Relaxed crystal structures

ZnB4O7 (Cmcm), relaxed in r2SCAN:
{"group": "Cmcm", "cell": {"a": 10.818, "b": 6.485, "c": 5.165}, "sites": [["Zn", "4c", 0, 0.2332, 0.25], ["B", "8e", 0.2977, 0, 0], ["B", "8g", 0.1174, 0.8075, 0.25], ["O", "4c", 0, 0.9214, 0.25], ["O", "8g", 0.2202, 0.9761, 0.25], ["O", "16h", 0.128, 0.3171, 0.522]]}

ZnSb2O6 (P42/mnm), relaxed in r2SCAN:
{"group": "P4_2/mnm", "cell": {"a": 4.688, "c": 9.306}, "sites": [["Zn", "2a", 0, 0, 0], ["Sb", "4e", 0, 0, 0.3322], ["O", "4f", 0.3111, 0.3111, 0], ["O", "8j", 0.3008, 0.3008, 0.3268]]}

Ca4ZnO5 (C2/m), relaxed in r2SCAN:
{"group": "C2/m", "cell": {"a": 10.962, "b": 3.318, "c": 8.11, "beta": 119.02}, "sites": [["Zn", "2a", 0, 0, 0], ["Ca", "4i", 0.2021, 0, 0.804], ["Ca", "4i", 0.4018, 0, 0.6085], ["O", "2c", 0, 0, 0.5], ["O", "4i", 0.198, 0, 0.2928], ["O", "4i", 0.5934, 0, 0.9086]]}

CdZn2Te3 (Imm2), relaxed in r2SCAN:
{"group": "Imm2", "cell": {"a": 4.409, "b": 13.272, "c": 6.276}, "sites": [["Cd", "2a", 0, 0, 0], ["Zn", "4d", 0, 0.3309, 0.0026], ["Te", "2b", 0, 0.5, 0.7789], ["Te", "4d", 0, 0.1744, 0.7405]]}
